Relaxed structures from a DFT study of interstitial O in amorphous Ga-Zn oxide (Ga:Zn = 5:1)

They can include metastable forms and reference structures, such as a clean host or a free molecule. Learned potentials proposed many of the starting structures, and made any amorphous part.

A periodic cell (Ga60O103Zn12, charge -2), relaxed in HSE06:
175
Lattice="12.803 0 0 0 12.803 0 0 0 12.803" pbc="T T T"
Zn 11.678 10.669 0.018
O 0.433 2.12 0.069
O 2.353 8.232 0.078
Ga 2.381 10.02 0.246
Ga 9.524 3.138 0.269
O 10.078 1.42 0.39
Ga 3.831 7.245 0.399
O 7.463 6.333 0.503
O 5.381 0.242 0.591
O 9.032 11.776 0.576
Ga 2.14 2.174 0.81
O 11.018 4.151 0.794
O 10.379 9.343 0.843
Ga 6.829 8.004 0.888
Ga 7.213 12.493 0.912
O 12.545 7.471 0.974
Ga 5.867 2.087 1.206
O 5.486 4.287 1.164
O 11.931 12.246 1.235
O 2.303 0.349 1.352
O 3.874 10.545 1.371
O 1.113 10.529 1.494
O 8.32 3.627 1.597
Zn 1.039 6.124 1.589
O 5.108 8.017 1.59
Ga 3.998 12.38 1.579
Ga 7.096 5.027 1.695
Ga 8.738 10.132 1.717
Ga 10.184 12.716 1.803
O 3.013 6.166 1.875
O 7.369 1.291 2.02
O 4.349 2.235 2.197
O 1.909 3.295 2.245
Ga 11.259 8.189 2.2
O 6.978 11.185 2.2
Ga 0.751 12.348 2.219
Zn 3.734 4.18 2.309
O 7.854 8.584 2.316
O 10.141 6.608 2.376
Ga 10.959 4.983 2.454
Ga 4.47 9.307 2.765
O 12.687 5.336 2.942
O 9.746 11.199 2.87
Ga 8.725 2.392 3.016
O 0.106 1.093 3.137
Ga 1.254 9.6 3.13
O 10.062 1.098 3.2
O 7.39 5.857 3.258
O 4.601 12.603 3.315
Ga 8.778 7.398 3.43
O 2.815 8.661 3.36
O 12.636 8.564 3.49
O 10.15 3.806 3.554
Ga 3.413 6.681 3.657
O 10.085 8.73 3.677
Ga 1.189 2.474 3.758
O 1.187 11.37 3.835
Ga 6.197 11.668 3.8
Ga 4.347 1.515 3.888
O 4.394 5.028 3.924
O 4.946 7.659 4.239
O 5.22 10.142 4.257
Ga 11.41 0.849 4.548
Ga 9.966 10.417 4.54
O 2.813 2.183 4.634
Ga 6.378 6.536 4.605
Ga 0.34 5.231 4.706
O 8.223 2.704 4.777
O 1.994 6.13 4.774
O 5.474 2.514 4.931
O 6.713 0.042 5.083
O 0.429 3.464 5.096
O 7.938 7.436 5.099
O 10.96 11.948 5.212
Ga 9.837 3.523 5.342
O 8.229 10.617 5.309
Zn 12.074 8.107 5.399
Ga 1.348 12.26 5.428
Ga 4.804 4.172 5.512
O 0.187 0.82 5.64
Ga 4.628 9.021 5.739
Ga 7.008 1.817 5.849
O 10.894 2.125 5.836
O 12.033 6.159 5.806
O 3.006 0.006 5.858
O 10.902 9.506 6.03
O 5.88 5.57 6.082
Zn 7.915 8.953 6.193
O 1.093 8.397 6.304
Ga 2.187 6.926 6.414
Ga 3.047 1.973 6.525
Ga 7.487 11.847 6.539
O 9.694 4.828 6.563
O 3.895 7.491 6.595
O 3.458 10.202 6.66
Ga 11.616 11.041 6.689
Ga 12.554 2.273 6.82
O 3.614 3.785 6.835
O 0.663 11.167 6.796
O 6.071 8.653 6.965
O 8.067 0.711 7.094
O 6.68 3.107 7.249
O 5.74 11.404 7.248
Ga 4.037 12.08 7.178
Ga 1.79 9.773 7.265
O 4.509 1.184 7.444
Ga 11.335 5.38 7.439
Ga 5.504 6.782 7.509
O 1.571 1.871 7.587
Zn 8.096 4.49 7.708
O 12.297 3.83 7.843
O 1.809 6.098 7.973
O 7.946 10.544 7.963
O 7.206 6.176 8.226
O 10.838 11.185 8.345
O 11.968 7.029 8.402
Ga 5.502 2.355 8.458
Zn 3.208 4.708 8.547
Ga 6.168 10.041 8.463
O 12.188 1.103 8.55
O 9.471 8.314 8.596
O 2.87 12.012 8.697
Ga 1.258 0.435 8.818
Ga 8.403 1.348 8.79
O 9.083 3.025 8.789
Ga 9.448 10.143 8.928
O 4.447 6.292 8.957
Ga 0.866 7.296 8.961
O 1.442 9.126 8.994
O 10.22 5.417 9.131
Ga 7.922 7.473 9.23
O 6.692 1.386 9.515
Zn 0.365 3.059 9.475
Ga 11.346 12.574 9.542
O 4.412 3.241 9.639
O 6.522 8.566 9.567
O 0.345 11.811 9.63
Ga 10.589 7.142 9.677
O 9.48 0.294 9.82
Ga 10.121 3.828 10.042
O 1.978 4.133 10.039
O 5.33 10.769 10.034
O 1.558 1.507 10.282
Ga 1.131 10.382 10.348
Ga 3.838 11.789 10.274
Ga 3.132 2.303 10.587
Ga 5.029 6.506 10.637
O 9.215 10.364 10.719
O 4.276 0.669 10.812
O 11.732 3.383 10.835
O 1.038 6.925 10.769
O 8.754 7.078 10.807
O 6.115 5.104 11.076
Ga 6.064 0.974 11.2
O 11.186 7.922 11.184
Ga 1.946 5.391 11.325
Zn 6.159 9.485 11.284
O 2.647 10.868 11.373
Ga 9.165 12.105 11.43
O 11.155 12.196 11.444
O 9.021 3.937 11.532
Zn 7.934 5.527 11.597
O 5.111 7.865 11.842
O 0.291 9.735 11.832
O 7.378 12.664 11.821
O 3.692 5.707 11.907
Zn 9.409 8.719 11.893
Ga 0.024 7.895 12.041
Ga 5.007 4.043 12.116
O 6.132 2.513 12.222
O 3.342 2.933 12.356
Zn 11.874 0.847 12.524
Ga 12.437 3.735 12.516
O 7.529 9.332 12.64
O 0.897 5.003 12.745
